Relaxed point defects in Li4Ta3NbO12 (R3)

Each is one defect in a periodic cell, named by the atoms that it adds and removes. Nearby atoms may have rearranged, and its site needn't be the most stable one. Unless it was free, the lattice is the bulk crystal's, which may come from another functional.

O in place of one Ta atom (Li16Nb4O49Ta11, charge +2, atomic moments summing to 2.5 μB), loosely relaxed in r2SCAN:
80
Lattice="-10.2727 0 0 -5.1364 -8.8964 0 -5.1364 -2.9655 9.2128" pbc="T T T"
Li -15.402 -8.902 0.273
O -12.211 -8.844 0.635
O -7.144 -8.795 0.614
O -14.333 -7.224 0.613
O -9.574 -7.105 0.557
O -6.78 -6.144 0.599
O -11.628 -5.944 0.594
O -9.607 -4.738 0.572
O -4.471 -4.39 0.603
O -11.843 -2.798 0.619
O -6.705 -2.836 0.592
O -9.362 -1.804 0.635
O -4.236 -1.666 0.594
O -10.263 -5.926 0.84
Ta -5.131 -5.897 1.56
Ta -7.68 -1.548 1.59
Ta -2.618 -1.48 1.561
Li -12.86 -7.474 2.221
Li -5.156 -2.99 2.196
Li -7.725 -7.35 2.267
Li -10.261 -2.914 2.268
O -8.682 -9.02 2.835
O -13.737 -5.759 2.818
O -13.781 -9.146 2.884
O -5.725 -7.353 2.889
O -6.009 -4.68 2.918
O -8.341 -2.952 2.88
O -3.273 -2.866 2.928
O -6.127 -1.364 2.907
O -11.325 -1.278 2.896
O -8.646 -5.863 3.027
O -11.148 -7.386 3.17
O -11.121 -4.389 3.19
Ta -7.73 -4.542 3.823
Ta -10.232 -8.993 3.911
Ta -15.409 -8.891 3.857
Ta -12.963 -4.422 3.894
Li -10.247 -5.917 4.241
Li -5.202 -5.979 4.54
Li -12.753 -1.481 4.543
Li -7.744 -1.496 4.492
O -9.563 -10.352 5.205
O -14.757 -10.33 5.201
O -16.957 -8.744 5.214
O -11.852 -8.719 5.17
O -14.501 -7.611 5.201
O -14.468 -4.328 5.191
O -11.901 -3.171 5.181
O -6.794 -3.102 5.209
O -9.333 -7.689 5.261
O -7.018 -5.87 5.271
O -12.273 -5.834 5.263
O -9.207 -4.281 5.256
Ta -12.865 -7.391 6.143
Ta -10.236 -2.968 6.146
Ta -5.19 -2.972 6.107
Ta -7.688 -7.424 6.159
Li -15.418 -8.908 6.823
Li -7.772 -4.462 6.78
Li -10.183 -8.813 6.866
Li -12.8 -4.534 6.853
O -16.314 -10.591 7.509
O -11.102 -10.515 7.461
O -13.502 -8.845 7.508
O -16.396 -7.284 7.543
O -11.29 -7.277 7.494
O -8.594 -6.149 7.519
O -10.921 -4.376 7.508
O -5.869 -4.34 7.49
O -13.831 -2.922 7.465
O -8.286 -8.853 7.58
O -13.792 -6.173 7.563
O -8.716 -2.772 7.552
Nb -18.019 -10.523 8.388
Nb -12.723 -10.355 8.384
Nb -10.275 -5.935 8.421
Nb -15.49 -5.836 8.401
Li -12.752 -7.448 9.113
Li -7.728 -7.324 9.099
Li -10.366 -3.033 9.113

O in place of one Ta atom (Li16Nb4O49Ta11, charge -2, atomic moments summing to 0.9 μB), loosely relaxed in r2SCAN:
80
Lattice="-10.2727 0 0 -5.1364 -8.8964 0 -5.1364 -2.9655 9.2128" pbc="T T T"
Li -10.229 -8.862 0.007
O -14.431 -7.256 0.585
O -11.934 -6.08 0.603
O -9.574 -4.385 0.645
O -4.489 -4.401 0.618
O -6.726 -2.814 0.6
O -9.352 -1.678 0.62
O -4.22 -1.692 0.634
O -7.087 -8.859 0.681
O -12.157 -8.837 0.658
O -9.295 -7.266 0.705
O -6.829 -6.076 0.718
O -11.857 -2.869 0.673
Ta -10.323 -5.865 1.527
Ta -7.718 -1.484 1.547
Ta -5.123 -5.947 1.557
Ta -2.563 -1.508 1.576
Li -12.85 -7.416 2.128
Li -7.737 -7.448 2.165
Li -10.276 -3.014 2.239
Li -5.112 -2.961 2.242
O -13.778 -5.821 2.802
O -13.763 -9.107 2.912
O -10.968 -7.368 2.881
O -5.781 -7.358 2.93
O -8.658 -5.822 2.947
O -8.302 -2.928 2.938
O -11.268 -1.342 2.932
O -6.137 -1.318 2.884
O -8.649 -9.156 2.989
O -11.081 -4.708 2.965
O -5.992 -4.628 2.975
O -3.214 -2.922 2.953
Ta -10.349 -8.834 3.82
Ta -7.694 -4.526 3.828
Ta -15.419 -8.893 3.862
Ta -12.905 -4.503 3.903
Li -12.887 -10.242 4.468
Li -10.241 -5.86 4.494
Li -12.826 -1.574 4.505
Li -5.141 -5.916 4.598
O -9.793 -10.503 5.193
O -14.742 -10.304 5.215
O -11.836 -8.751 5.217
O -16.979 -8.743 5.197
O -9.341 -7.694 5.198
O -14.474 -7.622 5.2
O -12.04 -5.963 5.194
O -7.049 -5.848 5.247
O -14.223 -4.591 5.169
O -9.123 -4.21 5.24
O -11.848 -3.185 5.188
O -6.641 -2.81 5.16
O -5.352 -2.736 5.56
Ta -12.839 -7.376 6.167
Ta -7.697 -7.433 6.188
Ta -10.255 -2.936 6.185
Li -13.084 -4.394 6.727
Li -10.29 -8.972 6.862
Li -15.381 -8.886 6.874
Li -7.67 -4.396 6.868
O -16.279 -10.557 7.496
O -13.52 -8.801 7.528
O -8.378 -8.845 7.463
O -16.419 -7.307 7.502
O -11.264 -7.293 7.521
O -13.73 -6.128 7.492
O -8.622 -6.134 7.493
O -10.91 -4.395 7.494
O -8.705 -2.823 7.531
O -5.922 -4.462 7.625
O -13.745 -2.876 7.596
O -11.197 -10.414 7.699
Nb -18.008 -10.439 8.411
Nb -15.434 -5.877 8.423
Nb -10.29 -5.929 8.447
Nb -12.823 -10.348 8.471
Li -5.153 -2.947 8.684
Li -12.866 -7.414 9.161
Li -7.72 -7.426 9.19

O in place of one Ta atom (Li16Nb4O49Ta11, charge -4, atomic moments summing to 0.9 μB), loosely relaxed in r2SCAN:
80
Lattice="-10.2727 0 0 -5.1364 -8.8964 0 -5.1364 -2.9655 9.2128" pbc="T T T"
Li -7.684 -4.486 0.019
Li -10.275 -8.919 0.075
O -11.159 -6.187 0.218
O -9.151 -7.512 0.544
O -6.961 -8.896 0.615
O -14.479 -7.285 0.599
O -6.787 -6.106 0.621
O -4.491 -4.412 0.623
O -9.429 -4.142 0.593
O -11.836 -2.803 0.612
O -6.708 -2.764 0.602
O -4.186 -1.684 0.613
O -9.307 -1.519 0.588
O -12.136 -8.778 0.701
O -12.299 -5.9 0.829
Ta -5.16 -5.964 1.577
Ta -7.732 -1.47 1.604
Ta -2.522 -1.461 1.578
Li -8.052 -7.352 2.121
Li -10.184 -3.293 2.164
Li -5.113 -2.964 2.268
Li -12.749 -7.368 2.374
O -13.741 -9.069 2.936
O -8.6 -9.115 2.92
O -5.785 -7.371 2.932
O -13.875 -5.801 2.935
O -6.014 -4.626 2.917
O -8.336 -2.89 2.901
O -3.246 -2.893 2.918
O -6.123 -1.374 2.937
O -11.253 -1.34 2.93
O -10.999 -7.477 3.041
O -8.569 -5.814 2.993
O -11.231 -4.542 3.003
Ta -7.709 -4.492 3.843
Ta -12.822 -4.438 3.836
Ta -15.418 -8.899 3.867
Ta -10.272 -8.902 3.876
Li -10.27 -5.923 3.904
Li -15.352 -5.879 4.574
Li -7.673 -1.509 4.574
Li -2.609 -1.506 4.594
O -14.737 -10.342 5.178
O -16.954 -8.739 5.225
O -14.479 -7.625 5.208
O -9.306 -7.635 5.24
O -12.194 -5.912 5.186
O -9.272 -4.309 5.158
O -11.945 -3.172 5.242
O -6.784 -3.146 5.234
O -9.583 -10.313 5.297
O -11.833 -8.796 5.282
O -6.996 -5.855 5.274
O -14.393 -4.275 5.269
Ta -10.255 -2.985 6.13
Ta -12.824 -7.401 6.159
Ta -7.689 -7.4 6.174
Ta -5.182 -2.964 6.227
Li -12.874 -4.404 6.747
Li -10.248 -8.979 6.843
Li -7.604 -4.447 6.848
Li -15.423 -8.913 6.909
O -16.31 -10.636 7.404
O -13.7 -6.077 7.428
O -8.655 -2.864 7.394
O -13.534 -8.804 7.522
O -16.383 -7.275 7.515
O -11.249 -7.29 7.521
O -8.588 -6.123 7.536
O -10.919 -4.414 7.496
O -5.742 -4.335 7.549
O -13.751 -2.789 7.546
O -11.121 -10.584 7.557
O -8.286 -8.818 7.555
Nb -17.927 -10.392 8.523
Nb -12.953 -10.381 8.499
Nb -15.303 -6.018 8.545
Nb -10.286 -5.929 8.473
Li -7.771 -7.221 9.116
Li -5.167 -2.943 9.066

O in place of one Nb atom (Li16Nb3O49Ta12, charge +1, atomic moments summing to 1.6 μB), loosely relaxed in r2SCAN:
80
Lattice="-10.2727 0 0 -5.1364 -8.8964 0 -5.1364 -2.9655 9.2128" pbc="T T T"
O -11.953 -2.805 0.508
O -12.219 -8.864 0.615
O -6.993 -8.809 0.628
O -14.45 -7.315 0.617
O -9.244 -7.223 0.588
O -11.93 -6.154 0.609
O -6.735 -6.051 0.565
O -9.664 -4.397 0.599
O -9.415 -1.708 0.63
O -6.789 -2.89 0.724
O -4.263 -4.454 0.892
O -4.284 -1.447 0.872
Ta -7.699 -1.572 1.537
Ta -5.191 -6.06 1.63
Ta -10.285 -5.938 1.551
Ta -2.449 -1.47 1.59
Li -5.174 -2.971 1.91
Li -12.818 -7.432 2.18
Li -10.217 -3.021 2.234
Li -7.788 -7.424 2.254
O -8.654 -9.114 2.868
O -13.759 -9.05 2.935
O -10.929 -7.377 2.89
O -13.836 -5.771 2.888
O -8.735 -5.783 2.919
O -11.197 -4.656 2.887
O -3.158 -2.884 2.921
O -11.223 -1.355 2.894
O -5.839 -7.387 2.957
O -6.092 -4.714 2.965
O -8.408 -2.906 2.988
O -6.208 -1.341 2.95
Ta -10.329 -8.919 3.834
Ta -12.831 -4.422 3.842
Ta -15.35 -8.942 3.863
Ta -7.728 -4.459 3.865
Li -10.273 -5.964 4.515
Li -7.692 -1.508 4.531
Li -2.621 -1.521 4.517
Li -5.225 -5.874 4.562
O -11.904 -3.118 5.135
O -9.647 -10.333 5.193
O -16.994 -8.807 5.18
O -11.83 -8.687 5.231
O -9.341 -7.657 5.159
O -14.522 -7.544 5.187
O -12.166 -5.845 5.242
O -14.407 -4.295 5.183
O -6.822 -3.199 5.238
O -14.728 -10.243 5.27
O -7.133 -5.891 5.284
O -9.319 -4.329 5.252
Ta -7.699 -7.529 6.103
Ta -12.917 -7.378 6.101
Ta -10.288 -2.958 6.118
Ta -5.151 -2.982 6.126
Li -10.19 -8.999 6.761
Li -7.713 -4.41 6.794
Li -15.379 -8.928 6.92
Li -12.858 -4.461 6.87
O -10.882 -7.231 7.446
O -16.335 -10.585 7.501
O -11.162 -10.584 7.483
O -13.36 -8.756 7.515
O -8.356 -8.832 7.526
O -16.472 -7.242 7.493
O -13.711 -6.135 7.506
O -8.866 -6.144 7.464
O -5.792 -4.397 7.495
O -13.865 -2.834 7.483
O -8.683 -2.777 7.469
O -11.095 -4.094 7.575
O -10.175 -6.161 7.84
Nb -12.815 -10.396 8.442
Nb -15.401 -5.928 8.447
Nb -17.997 -10.435 8.483
Li -10.356 -3.061 9.118
Li -15.392 -2.997 9.138
Li -17.968 -7.475 9.157
Li -12.795 -7.367 9.191

O in place of one Nb atom (Li16Nb3O49Ta12, charge +3, atomic moments summing to 3.3 μB), loosely relaxed in r2SCAN:
80
Lattice="-10.2727 0 0 -5.1364 -8.8964 0 -5.1364 -2.9655 9.2128" pbc="T T T"
O -12.141 -8.961 0.512
O -6.723 -6.053 0.537
O -11.955 -2.803 0.524
O -7.001 -8.816 0.639
O -14.401 -7.32 0.623
O -9.234 -7.219 0.6
O -11.921 -6.191 0.605
O -9.689 -4.385 0.612
O -9.413 -1.669 0.617
O -4.251 -4.438 0.912
O -6.841 -3.001 0.873
O -4.298 -1.518 0.875
Ta -5.168 -6.057 1.606
Ta -10.286 -5.938 1.564
Ta -2.458 -1.469 1.608
Ta -7.788 -1.407 1.582
Li -5.168 -2.981 2.039
Li -7.793 -7.432 2.242
Li -12.808 -7.346 2.181
Li -10.216 -3.049 2.217
O -8.652 -9.115 2.868
O -13.759 -9.039 2.886
O -10.94 -7.365 2.891
O -5.835 -7.388 2.92
O -13.823 -5.77 2.884
O -8.714 -5.792 2.903
O -11.181 -4.664 2.915
O -8.34 -2.942 2.879
O -11.198 -1.362 2.897
O -6.047 -4.736 2.971
O -3.1 -2.87 3.002
O -6.218 -1.31 2.951
Ta -10.324 -8.901 3.831
Ta -7.696 -4.491 3.844
Ta -15.399 -8.909 3.852
Ta -12.822 -4.464 3.859
Li -10.273 -5.937 4.531
Li -7.613 -1.477 4.531
Li -5.2 -5.859 4.568
Li -2.645 -1.536 4.572
O -9.653 -10.318 5.197
O -14.662 -10.248 5.196
O -16.98 -8.81 5.164
O -11.828 -8.687 5.239
O -14.527 -7.55 5.173
O -9.345 -7.634 5.161
O -14.389 -4.289 5.204
O -9.275 -4.298 5.223
O -11.858 -3.16 5.232
O -6.825 -3.186 5.21
O -12.171 -5.855 5.261
O -7.122 -5.89 5.276
Ta -7.704 -7.516 6.084
Ta -12.928 -7.398 6.103
Ta -5.169 -2.965 6.108
Ta -10.126 -2.882 6.136
Li -10.204 -8.997 6.744
Li -13.105 -4.492 6.827
Li -7.686 -4.432 6.808
Li -15.392 -8.869 7.022
O -11.293 -4.179 7.269
O -16.298 -10.59 7.491
O -11.189 -10.591 7.477
O -13.391 -8.792 7.51
O -8.352 -8.839 7.498
O -10.891 -7.25 7.481
O -16.499 -7.234 7.492
O -13.735 -6.184 7.535
O -8.892 -6.145 7.473
O -5.785 -4.393 7.485
O -13.885 -2.808 7.482
O -8.727 -2.855 7.552
O -10.206 -6.148 7.807
Nb -17.991 -10.41 8.43
Nb -15.438 -5.924 8.449
Nb -12.796 -10.38 8.478
Li -5.126 -2.977 9.102
Li -15.367 -11.83 9.194
Li -17.958 -7.472 9.179
Li -12.897 -7.411 9.173

O in place of one Nb atom (Li16Nb3O49Ta12, charge -1), loosely relaxed in r2SCAN:
80
Lattice="-10.2727 0 0 -5.1364 -8.8964 0 -5.1364 -2.9655 9.2128" pbc="T T T"
Li -2.615 -4.465 0.01
O -12.198 -8.87 0.605
O -7.016 -8.829 0.623
O -14.414 -7.315 0.63
O -9.282 -7.244 0.583
O -11.927 -6.134 0.624
O -6.768 -6.112 0.625
O -9.641 -4.41 0.614
O -11.889 -2.822 0.563
O -9.405 -1.675 0.633
O -4.355 -4.506 0.737
O -6.849 -2.894 0.704
O -4.216 -1.556 0.679
Ta -7.694 -1.555 1.548
Ta -2.643 -1.487 1.53
Ta -10.276 -5.955 1.56
Ta -5.103 -5.921 1.572
Li -5.139 -2.982 1.624
Li -12.843 -7.445 2.242
Li -10.293 -2.992 2.245
Li -7.665 -7.407 2.261
O -13.735 -9.077 2.949
O -10.92 -7.374 2.911
O -8.716 -5.779 2.92
O -11.205 -4.675 2.91
O -3.194 -2.927 2.895
O -11.244 -1.374 2.899
O -6.167 -1.321 2.929
O -8.597 -9.094 2.955
O -5.809 -7.394 2.981
O -13.836 -5.841 2.993
O -6.077 -4.702 2.957
O -8.404 -2.908 2.989
Ta -15.4 -8.964 3.803
Ta -10.281 -8.919 3.839
Ta -12.855 -4.45 3.855
Ta -7.707 -4.46 3.864
Li -10.284 -5.951 4.529
Li -5.187 -5.94 4.488
Li -7.73 -1.469 4.548
Li -2.591 -1.511 4.457
O -11.926 -3.123 5.135
O -9.636 -10.323 5.218
O -16.996 -8.803 5.197
O -14.542 -7.577 5.234
O -9.343 -7.631 5.185
O -14.416 -4.293 5.207
O -9.292 -4.32 5.245
O -6.805 -3.177 5.232
O -14.761 -10.254 5.266
O -11.823 -8.678 5.252
O -7.116 -5.882 5.289
O -12.17 -5.848 5.272
Ta -7.688 -7.527 6.11
Ta -12.951 -7.382 6.121
Ta -10.313 -2.988 6.153
Ta -5.143 -2.974 6.155
Li -10.205 -8.956 6.769
Li -15.372 -8.933 6.84
Li -7.718 -4.364 6.802
Li -12.834 -4.484 6.883
O -10.872 -7.112 7.44
O -8.892 -6.061 7.441
O -16.342 -10.55 7.498
O -11.151 -10.569 7.502
O -8.365 -8.812 7.526
O -13.338 -8.739 7.548
O -16.488 -7.225 7.502
O -13.741 -6.136 7.525
O -5.802 -4.383 7.508
O -11.028 -4.216 7.476
O -13.849 -2.829 7.494
O -8.679 -2.751 7.467
O -10.162 -6.087 7.882
Nb -17.987 -10.423 8.498
Nb -12.803 -10.401 8.499
Nb -15.433 -5.913 8.494
Li -10.354 -3.198 9.062
Li -12.809 -7.411 9.212
Li -15.407 -2.97 9.211

O in place of one Nb atom (Li16Nb3O49Ta12, charge -3), loosely relaxed in r2SCAN:
80
Lattice="-10.2727 0 0 -5.1364 -8.8964 0 -5.1364 -2.9655 9.2128" pbc="T T T"
O -12.17 -8.855 0.603
O -14.418 -7.311 0.615
O -9.285 -7.279 0.637
O -11.904 -6.143 0.618
O -6.799 -6.132 0.639
O -9.629 -4.406 0.629
O -9.402 -1.635 0.631
O -7.029 -8.815 0.651
O -4.385 -4.501 0.7
O -11.84 -2.792 0.659
O -6.841 -2.833 0.678
O -4.18 -1.554 0.785
Li -5.15 -2.968 1.541
Ta -7.702 -1.513 1.538
Ta -10.266 -5.942 1.573
Ta -5.106 -5.905 1.557
Ta -2.582 -1.436 1.6
Li -7.677 -7.41 2.208
Li -12.823 -7.443 2.264
Li -10.325 -2.93 2.287
O -13.765 -9.055 2.926
O -10.903 -7.366 2.927
O -8.684 -5.77 2.899
O -11.19 -4.679 2.941
O -6.055 -4.65 2.894
O -6.146 -1.316 2.898
O -8.585 -9.058 3.02
O -5.825 -7.362 2.952
O -13.838 -5.84 2.981
O -8.383 -2.888 2.966
O -3.155 -2.928 2.981
O -11.263 -1.329 3.024
Ta -7.68 -4.442 3.835
Ta -10.299 -8.929 3.866
Ta -15.378 -8.841 3.879
Ta -12.85 -4.473 3.886
Li -12.8 -1.487 4.51
Li -7.717 -1.482 4.456
Li -15.385 -5.975 4.555
Li -10.3 -5.919 4.681
O -11.909 -8.779 5.1
O -14.711 -10.335 5.199
O -9.625 -10.322 5.24
O -7.042 -5.901 5.167
O -14.413 -4.305 5.227
O -9.248 -4.287 5.18
O -6.769 -3.182 5.217
O -17.014 -8.751 5.277
O -14.596 -7.659 5.279
O -9.41 -7.597 5.269
O -12.197 -5.892 5.274
O -11.896 -3.214 5.262
Ta -7.739 -7.398 6.142
Ta -10.209 -2.94 6.134
Ta -12.793 -7.473 6.221
Ta -5.122 -2.972 6.181
Li -15.504 -8.827 6.784
Li -7.659 -4.345 6.847
Li -10.261 -8.886 6.935
Li -12.738 -4.528 6.877
O -10.096 -5.796 7.368
O -16.327 -10.674 7.505
O -11.178 -10.586 7.513
O -13.723 -8.928 7.501
O -8.358 -8.82 7.532
O -11.528 -7.664 7.507
O -16.537 -7.185 7.547
O -13.804 -6.128 7.505
O -8.594 -5.9 7.467
O -10.672 -4.459 7.515
O -5.789 -4.366 7.53
O -13.816 -2.832 7.5
O -8.648 -2.804 7.482
Nb -17.983 -10.373 8.497
Nb -12.857 -10.317 8.461
Nb -15.411 -5.923 8.515
Li -12.539 -7.35 9.086
Li -7.925 -7.101 9.05
Li -10.279 -3.204 9.111
Li -10.317 -11.852 9.202

O in place of one Nb atom (Li16Nb3O49Ta12, charge -5), loosely relaxed in r2SCAN:
80
Lattice="-10.2727 0 0 -5.1364 -8.8964 0 -5.1364 -2.9655 9.2128" pbc="T T T"
Li -5.191 -0.225 0.037
O -6.999 -8.844 0.647
O -14.43 -7.315 0.626
O -9.306 -7.292 0.64
O -6.803 -6.151 0.625
O -11.921 -6.109 0.64
O -11.827 -2.823 0.618
O -9.373 -1.653 0.605
O -12.186 -8.791 0.677
O -4.418 -4.518 0.709
O -9.629 -4.41 0.654
O -6.79 -2.81 0.706
O -4.148 -1.586 0.737
Ta -7.711 -1.507 1.544
Ta -10.283 -5.945 1.601
Ta -5.112 -5.934 1.583
Li -5.132 -2.973 1.621
Ta -2.555 -1.477 1.58
Li -12.86 -7.502 2.261
Li -7.651 -7.436 2.27
Li -10.27 -2.946 2.265
O -10.911 -7.38 2.915
O -8.673 -5.787 2.867
O -11.19 -4.66 2.93
O -6.031 -4.661 2.889
O -3.199 -2.952 2.928
O -8.349 -2.904 2.92
O -6.097 -1.309 2.883
O -13.763 -9.128 2.973
O -8.575 -9.081 2.989
O -5.785 -7.419 2.958
O -13.836 -5.849 2.973
O -11.264 -1.388 2.989
Ta -7.693 -4.459 3.847
Ta -10.272 -8.929 3.877
Ta -12.853 -4.465 3.871
Ta -15.411 -8.931 3.962
Li -15.374 -6.039 4.513
Li -12.782 -1.47 4.542
Li -7.79 -1.504 4.483
Li -10.286 -5.858 4.891
O -11.88 -8.806 5.115
O -6.99 -5.927 5.09
O -9.179 -4.221 5.096
O -14.756 -10.414 5.247
O -9.61 -10.335 5.242
O -9.39 -7.591 5.227
O -12.225 -5.925 5.183
O -14.406 -4.311 5.237
O -11.94 -3.214 5.217
O -6.744 -3.152 5.175
O -16.96 -8.803 5.256
O -14.522 -7.687 5.259
Ta -12.739 -7.461 6.216
Ta -7.737 -7.337 6.184
Ta -5.153 -2.982 6.186
Ta -10.32 -3.064 6.281
Li -15.418 -8.919 6.712
Li -12.938 -4.465 6.839
Li -10.237 -8.886 6.921
O -10.442 -4.916 6.954
Li -7.773 -4.462 7.036
O -11.395 -7.546 7.444
O -11.221 -10.604 7.501
O -16.334 -10.476 7.486
O -13.612 -8.931 7.493
O -8.378 -8.853 7.509
O -16.281 -7.349 7.476
O -8.28 -6.164 7.463
O -13.743 -6.133 7.494
O -5.778 -4.412 7.506
O -13.859 -2.794 7.52
O -8.733 -2.858 7.577
O -11.322 -4.065 7.764
Nb -12.881 -10.353 8.494
Nb -17.959 -10.34 8.48
Nb -15.392 -6.018 8.466
Li -12.296 -7.319 9.049
Li -7.999 -7.082 9.049
Li -15.402 -2.981 9.195

O in place of one Nb atom (Li16Nb3O49Ta12, charge +2, atomic moments summing to 0.8 μB), loosely relaxed in r2SCAN:
80
Lattice="-10.2727 0 0 -5.1364 -8.8964 0 -5.1364 -2.9655 9.2128" pbc="T T T"
O -11.946 -2.799 0.509
O -12.183 -8.907 0.589
O -7.011 -8.817 0.622
O -14.422 -7.329 0.628
O -9.245 -7.229 0.577
O -11.933 -6.173 0.609
O -6.725 -6.059 0.564
O -9.674 -4.386 0.603
O -9.414 -1.67 0.628
O -4.279 -4.464 0.89
O -6.847 -2.979 0.861
O -4.303 -1.496 0.857
Ta -10.281 -5.951 1.541
Ta -5.182 -6.074 1.627
Ta -2.47 -1.476 1.582
Ta -7.798 -1.402 1.607
Li -5.142 -2.987 2.017
Li -12.812 -7.352 2.2
Li -7.782 -7.431 2.222
Li -10.227 -3.052 2.209
O -13.769 -9.057 2.924
O -8.652 -9.115 2.865
O -10.931 -7.368 2.891
O -13.833 -5.775 2.892
O -8.718 -5.789 2.898
O -11.195 -4.666 2.885
O -8.362 -2.935 2.902
O -3.166 -2.886 2.919
O -11.224 -1.357 2.884
O -5.829 -7.403 2.953
O -6.065 -4.722 2.968
O -6.219 -1.323 2.959
Ta -10.319 -8.914 3.831
Ta -12.828 -4.425 3.844
Ta -15.414 -8.949 3.892
Ta -7.706 -4.485 3.854
Li -10.282 -5.953 4.508
Li -2.647 -1.539 4.523
Li -5.193 -5.867 4.554
Li -7.657 -1.493 4.61
O -11.906 -3.117 5.129
O -14.729 -10.25 5.246
O -9.653 -10.326 5.194
O -17.003 -8.808 5.168
O -11.826 -8.678 5.24
O -14.524 -7.551 5.181
O -9.346 -7.639 5.16
O -12.161 -5.84 5.249
O -14.397 -4.295 5.189
O -9.309 -4.317 5.222
O -6.814 -3.199 5.219
O -7.121 -5.889 5.276
Ta -7.71 -7.513 6.096
Ta -12.927 -7.372 6.098
Ta -10.282 -2.962 6.107
Ta -5.146 -2.984 6.121
Li -10.218 -8.996 6.755
Li -12.862 -4.456 6.846
Li -7.707 -4.404 6.806
Li -15.36 -8.921 6.962
O -16.333 -10.579 7.492
O -11.159 -10.589 7.485
O -8.366 -8.83 7.514
O -13.357 -8.747 7.52
O -16.472 -7.241 7.484
O -10.863 -7.228 7.488
O -13.701 -6.133 7.528
O -8.84 -6.149 7.472
O -5.786 -4.394 7.492
O -13.856 -2.828 7.481
O -8.685 -2.785 7.467
O -11.09 -4.094 7.562
O -10.156 -6.155 7.847
Nb -18.003 -10.401 8.442
Nb -12.817 -10.401 8.437
Nb -15.408 -5.936 8.43
Li -10.306 -3.04 9.099
Li -5.14 -2.979 9.103
Li -17.969 -7.464 9.178
Li -12.864 -7.431 9.163

O in place of one Nb atom (Li16Nb3O49Ta12, charge +4, atomic moments summing to 2.5 μB), loosely relaxed in r2SCAN:
80
Lattice="-10.2727 0 0 -5.1364 -8.8964 0 -5.1364 -2.9655 9.2128" pbc="T T T"
Li -12.71 -4.542 0.034
O -6.687 -6.008 0.489
O -11.944 -2.798 0.479
O -12.206 -8.908 0.576
O -7.004 -8.815 0.581
O -14.422 -7.262 0.616
O -9.201 -7.235 0.581
O -11.885 -6.213 0.597
O -9.676 -4.384 0.596
O -9.417 -1.675 0.612
O -4.319 -1.488 0.834
O -6.809 -2.974 0.855
O -4.049 -4.46 1.154
Ta -10.248 -5.955 1.535
Ta -2.471 -1.448 1.514
Ta -7.801 -1.419 1.592
Ta -5.227 -6.062 1.658
Li -5.202 -2.924 2.119
Li -7.825 -7.467 2.237
Li -12.784 -7.385 2.174
Li -10.243 -3.062 2.188
O -3.263 -3.036 2.787
O -8.656 -9.195 2.876
O -13.791 -9.056 2.888
O -10.903 -7.377 2.888
O -5.862 -7.419 2.888
O -13.816 -5.827 2.926
O -8.706 -5.804 2.906
O -11.185 -4.688 2.883
O -8.378 -2.939 2.894
O -11.286 -1.39 2.875
O -6.07 -4.727 2.974
O -6.241 -1.318 2.97
Ta -15.425 -8.982 3.842
Ta -10.331 -8.917 3.842
Ta -12.754 -4.481 3.917
Ta -7.729 -4.473 3.858
Li -10.248 -5.991 4.51
Li -5.231 -5.822 4.617
Li -7.648 -1.494 4.596
Li -2.652 -1.469 4.557
O -11.909 -3.078 5.043
O -17.002 -8.807 5.145
O -14.589 -7.533 5.112
O -9.642 -10.323 5.191
O -14.738 -10.237 5.207
O -11.836 -8.663 5.25
O -9.356 -7.637 5.206
O -14.37 -4.295 5.195
O -9.324 -4.329 5.231
O -6.808 -3.197 5.2
O -12.143 -5.864 5.267
O -7.144 -5.875 5.303
Ta -7.673 -7.531 6.087
Ta -13.023 -7.404 6.054
Ta -5.144 -2.979 6.104
Ta -10.281 -2.937 6.085
Li -10.198 -9.004 6.735
Li -7.668 -4.349 6.788
Li -12.927 -4.456 6.902
Li -15.407 -8.928 7.011
O -8.705 -2.761 7.434
O -16.357 -10.615 7.476
O -11.171 -10.581 7.458
O -8.372 -8.778 7.547
O -13.398 -8.741 7.48
O -16.473 -7.245 7.482
O -13.692 -6.156 7.511
O -8.851 -6.098 7.54
O -5.774 -4.392 7.474
O -11.131 -4.076 7.499
O -13.878 -2.81 7.487
O -10.757 -7.207 7.621
O -10.086 -6.182 7.976
Nb -12.82 -10.377 8.401
Nb -15.404 -5.925 8.422
Nb -18.034 -10.394 8.461
Li -10.317 -2.994 9.101
Li -5.129 -2.968 9.078
Li -12.888 -7.396 9.155
